Relaxed surfaces of Ir2Si3Se3 (R-3)

Miller indices refer to the conventional cell with roughly a = 11.9 Å, c = 14.6 Å. A slab's termination, or an adsorbate's site, needn't be the most stable one. Unless it was free, the lattice is the bulk crystal's, which may come from another functional.

A (0001) slab (24 Ir, 36 Se and 36 Si atoms), relaxed in r2SCAN+rVV10:
96
Lattice="11.8613 0 0 -5.9307 10.2722 0 0 0 29.0762" pbc="T T F"
Se -0.765 4.994 7.209
Se -4.239 8.565 7.214
Se 1.82 7.293 7.301
Se 3.691 1.286 8.124
Se 8.878 2.574 8.111
Se 5.056 6.396 8.174
Ir -2.947 5.152 8.543
Ir -5.761 10.158 8.519
Ir 5.934 0.05 8.649
Ir 2.849 5.229 8.587
Si 0.678 4.418 8.808
Si -3.079 7.429 8.813
Si 1.741 8.811 8.892
Si 6.757 5.217 9.447
Si 10.799 1.658 9.538
Si 7.134 1.772 9.531
Si 3.867 3.311 9.473
Si 5.018 8.456 9.644
Si 2.133 0.109 9.657
Si -2.068 4.619 10.548
Si 2.92 6.212 10.601
Si -0.87 9.726 10.632
Ir -0.097 3.432 10.745
Ir 5.905 3.422 10.686
Ir 2.994 8.525 10.808
Ir -2.881 8.603 10.804
Se 8.974 0.776 10.999
Se 2.093 2.15 10.995
Se 6.724 7.385 11.015
Se 5.133 1.492 12.1
Se 7.982 3.707 12.09
Se 4.641 5.079 12.087
Se 1.295 5.167 12.079
Se -2.097 6.53 12.07
Se 0.815 8.821 12.113
Se -0.815 2.903 13.138
Se 3.832 8.122 13.162
Se -2.999 9.521 13.156
Ir 8.845 1.662 13.387
Ir 2.932 1.782 13.384
Ir 0.001 6.841 13.428
Ir 6.007 6.834 13.389
Si 6.8 0.615 13.648
Si 3.047 4.082 13.637
Si 7.947 5.583 13.638
Si 0.89 1.806 14.45
Si 3.929 10.159 14.449
Si -4.821 8.596 14.454
Si -0.89 5.042 14.626
Si 2.002 6.962 14.627
Si -1.11 8.524 14.622
Si 3.914 1.265 15.439
Si 8.815 2.766 15.439
Si 5.062 6.233 15.428
Ir -0.001 0.007 15.648
Ir 5.854 0.014 15.687
Ir 8.929 5.066 15.693
Ir 3.016 5.186 15.689
Se 0.815 3.945 15.938
Se -2.932 7.6 15.92
Se 2.098 8.999 15.914
Se 2.097 0.318 17.006
Se 10.566 1.682 16.997
Se 7.22 1.769 16.989
Se 3.879 3.141 16.986
Se 6.729 5.357 16.976
Se 5.116 8.299 16.963
Se -2.093 4.698 18.081
Se 2.888 6.072 18.077
Se -0.794 9.735 18.061
Ir 0.097 3.416 18.331
Ir -3.049 8.518 18.272
Ir 2.936 8.595 18.269
Ir 5.956 3.427 18.391
Si 6.801 7.394 18.444
Si 8.941 0.636 18.476
Si 2.068 2.229 18.528
Si -2.133 6.739 19.419
Si 0.913 8.665 19.432
Si 4.727 5.077 19.545
Si 1.062 5.19 19.538
Si 5.104 1.631 19.63
Si 7.994 3.538 19.604
Si 4.189 8.309 20.184
Si -0.678 2.43 20.269
Si -2.852 9.691 20.263
Ir 5.927 6.798 20.427
Ir 9.013 1.619 20.49
Ir 2.947 1.696 20.533
Ir -0.17 6.962 20.557
Se 6.805 0.452 20.903
Se 2.983 4.274 20.965
Se 8.171 5.562 20.952
Se 4.11 9.827 21.775
Se 0.765 1.854 21.868
Se -1.691 8.555 21.863

A (0001) slab (24 Ir, 36 Se and 36 Si atoms), relaxed in r2SCAN+rVV10:
96
Lattice="11.8613 0 0 -5.9307 10.2722 0 0 0 28.8661" pbc="T T F"
Si 1.421 0.039 7.944
Si 11.117 1.211 7.944
Si 5.254 9.022 7.944
Si -1.845 4.456 7.973
Si 2.994 6.447 7.973
Si -1.149 9.642 7.973
Se 8.822 0.893 8.229
Se 2.293 2.185 8.229
Se 6.677 7.194 8.229
Ir 0.019 3.3 8.523
Ir 5.931 3.424 8.451
Ir -3.082 8.606 8.523
Ir 3.063 8.638 8.523
Se 5.141 1.48 9.502
Se 8.009 3.712 9.502
Se 4.642 5.08 9.502
Se 1.351 5.209 9.517
Se -2.095 6.498 9.517
Se 0.744 8.838 9.517
Se -0.856 2.963 10.678
Se 3.792 8.05 10.678
Se -2.937 9.531 10.678
Ir 8.826 1.661 10.81
Ir 2.956 1.798 10.81
Ir 6.01 6.813 10.81
Ir 0 6.848 10.9
Si 6.788 0.579 11.055
Si 3.038 4.104 11.055
Si 7.966 5.589 11.055
Si 0.913 1.801 11.881
Si -4.827 8.581 11.881
Si 3.914 10.162 11.881
Si -0.896 5.076 12.099
Si 1.983 6.959 12.099
Si -1.087 8.51 12.099
Si 3.938 1.301 12.86
Si 8.765 2.76 12.86
Si 5.089 6.211 12.86
Ir 0 0 13.062
Ir 5.859 0.031 13.128
Ir 8.905 5.059 13.128
Ir 3.028 5.183 13.128
Se 0.821 3.928 13.38
Se -2.939 7.597 13.38
Se 2.118 9.019 13.38
Se 2.086 0.292 14.434
Se 10.566 1.661 14.434
Se 7.226 1.763 14.432
Se 3.845 3.132 14.432
Se 6.721 5.376 14.432
Se 5.14 8.32 14.434
Se -2.118 4.677 15.486
Se 2.939 6.099 15.486
Se -0.821 9.768 15.486
Ir 0.071 3.394 15.738
Ir -3.028 8.514 15.738
Ir 2.956 8.637 15.738
Ir 5.931 3.424 15.804
Si 9.027 0.664 16.006
Si 1.992 2.123 16.006
Si 6.773 7.485 16.006
Si 1.087 5.186 16.767
Si -1.983 6.738 16.767
Si 0.896 8.62 16.767
Si 5.018 1.623 16.985
Si 7.947 3.534 16.985
Si 4.827 5.115 16.985
Si -0.857 2.845 17.811
Si 3.896 8.107 17.811
Si -3.038 9.592 17.811
Ir 0 6.848 17.966
Ir 2.975 1.626 18.056
Ir 8.966 1.763 18.056
Ir 5.851 6.883 18.056
Se 6.786 0.461 18.188
Se 2.937 4.165 18.188
Se 8.069 5.647 18.188
Se -0.744 4.859 19.349
Se 2.095 7.198 19.349
Se -1.351 8.487 19.349
Se 0.79 1.944 19.364
Se -4.642 8.616 19.364
Se 3.852 9.984 19.364
Ir 5.912 0.124 20.343
Ir 3.082 5.09 20.343
Ir 8.798 5.058 20.343
Ir 0 0 20.415
Se 3.638 1.239 20.637
Se 8.97 2.531 20.637
Se 5.184 6.502 20.637
Si 6.675 2.213 20.922
Si 4.51 3.385 20.922
Si 1.149 4.055 20.893
Si 6.607 4.674 20.922
Si -2.994 7.25 20.893
Si 1.845 9.24 20.893

A (10-11) slab (16 Ir, 24 Se and 24 Si atoms), relaxed in r2SCAN+rVV10:
64
Lattice="8.427 0 0 -0.0793 8.4266 0 0 0 31.1161" pbc="T T F"
Se 1.193 3.94 7.517
Si 7.247 4.075 8.085
Se 4.232 7.227 8.13
Se 7.4 8.335 8.259
Si 4.295 1.177 8.607
Si 1.188 8.372 8.826
Ir 2.197 2.016 9.223
Ir 6.447 6.005 9.183
Ir 6.329 2.077 9.252
Ir 2.121 6.325 9.338
Si 5.485 4.092 10.035
Si 0.08 5.503 10.056
Se 3.125 4.189 10.191
Se 0.093 2.87 10.272
Si 5.746 1.142 11.302
Si 2.881 7.102 11.348
Se 5.471 7.154 11.283
Se 3.072 1.106 11.352
Se 0.005 5.362 12.511
Se 5.405 4.111 12.592
Si 0.049 2.777 12.658
Si 2.986 4.186 12.74
Ir 6.426 1.97 13.397
Ir 2.215 6.273 13.408
Ir 2.11 2.156 13.462
Ir 6.32 6.296 13.544
Si 7.147 8.349 14.168
Si 4.233 7.005 14.284
Se 1.139 8.368 14.343
Se 4.278 1.156 14.4
Si 1.406 2.912 15.54
Se 7.216 3.008 15.542
Se 1.211 5.34 15.574
Si 7.021 5.436 15.576
Se 4.149 7.192 16.716
Si 4.194 1.343 16.832
Se 7.209 8.406 16.773
Si 1.201 8.426 16.948
Ir 2.107 2.052 17.572
Ir 6.212 2.075 17.708
Ir 6.317 6.192 17.654
Ir 2.001 6.378 17.719
Si 5.441 4.162 18.376
Se 3.022 4.237 18.525
Si -0.049 5.571 18.459
Se -0.005 2.986 18.605
Se 2.956 1.194 19.833
Si 5.546 1.247 19.768
Si 2.681 7.206 19.814
Se 5.355 7.242 19.764
Se 8.334 5.478 20.844
Se 5.302 4.159 20.925
Si 8.347 2.845 21.06
Si 2.942 4.257 21.081
Ir 6.306 2.023 21.778
Ir 1.98 2.343 21.933
Ir 2.097 6.271 21.865
Ir 6.23 6.332 21.893
Si 7.16 8.403 22.29
Si 4.132 7.171 22.509
Se 1.027 0.013 22.857
Se 4.195 1.121 22.986
Si 1.18 4.274 23.031
Se 7.234 4.408 23.6

A (10-14) slab (24 Ir, 36 Se and 36 Si atoms), relaxed in r2SCAN+rVV10:
96
Lattice="11.8613 0 0 0 14.5501 0 0 0 24.9541" pbc="T T F"
Se 8.28 2.264 7.439
Si 4.443 5.123 7.372
Ir 11.8 3.465 7.601
Ir 6.042 3.587 7.573
Se 0.756 13.081 7.785
Se 2.986 1.058 7.892
Si 0.812 5.384 8.317
Se 9.924 11.015 8.537
Si 9.749 3.79 8.65
Si 2.836 8.198 8.643
Se 11.075 6.969 8.751
Si 4.825 2.248 8.932
Se 4.579 9.633 8.934
Se 1.159 9.752 8.858
Ir 2.954 5.921 8.961
Si 1.194 2.254 9.095
Ir 8.849 5.858 9.144
Ir 2.936 13.33 9.132
Se 6.757 12.057 9.184
Ir 8.995 13.281 9.171
Si 11.165 14.075 9.164
Si 6.84 4.78 9.309
Si 7.991 0.81 9.425
Se 8.06 8.248 9.428
Si 2.819 11.176 10.036
Si 5.078 13.54 10.049
Se 2.958 3.669 10.052
Se 5.134 6.149 10.317
Se 9.757 2.349 10.531
Si 9.784 9.748 10.461
Ir 5.954 1.098 10.612
Ir 0.099 1.057 10.713
Ir 11.769 8.442 10.776
Ir 5.937 8.463 10.842
Si 2.067 14.425 10.895
Se 2.1 7.19 11.061
Si 6.844 10.59 11.268
Se 6.726 3.374 11.355
Si 8.953 12.988 11.386
Se 8.916 5.844 11.533
Se 3.868 1.288 12.01
Si 3.94 8.818 11.956
Se 5.118 12.052 12.179
Ir 8.855 10.897 12.342
Se 7.241 0.007 12.447
Si 10.775 7.158 12.4
Si 0.838 9.753 12.427
Ir 2.893 10.811 12.362
Si 5.093 4.706 12.527
Se 10.551 14.451 12.507
Ir 3.037 3.647 12.592
Ir 8.937 3.561 12.612
Si 7.017 7.3 12.554
Se 0.813 2.406 12.775
Se 2.063 13.171 12.944
Si 1.991 5.64 12.999
Se 8.876 8.614 13.421
Si 8.839 1.47 13.568
Se 11.066 11.084 13.599
Si 10.948 3.869 13.686
Se 3.831 7.268 13.893
Si 3.864 0.033 14.059
Ir 11.855 5.995 14.112
Ir 6.023 6.016 14.178
Ir 5.832 13.402 14.241
Ir 11.838 13.36 14.342
Se 8.035 12.11 14.424
Si 8.008 4.71 14.493
Se 0.796 8.309 14.637
Si 0.853 0.918 14.905
Si 3.111 3.282 14.918
Se 2.972 10.789 14.902
Se 9.732 6.21 15.526
Si 9.801 13.648 15.529
Si 10.952 9.678 15.645
Si 6.627 0.383 15.79
Ir 2.995 1.128 15.822
Ir 8.797 1.177 15.783
Se 11.035 2.401 15.771
Ir 8.943 8.6 15.81
Si 4.737 12.204 15.859
Se 1.351 4.825 16.02
Ir 2.977 8.537 15.993
Si 1.105 12.21 16.022
Se 4.771 4.706 16.096
Se 6.717 7.49 16.204
Si 3.095 6.26 16.311
Si 8.043 10.669 16.304
Se 7.868 3.444 16.417
Si 5.118 9.075 16.637
Se 2.945 13.4 17.062
Se 5.174 1.377 17.169
Ir 11.75 10.871 17.381
Ir 5.992 10.993 17.353
Se 9.512 12.194 17.515
Si 1.488 9.336 17.582
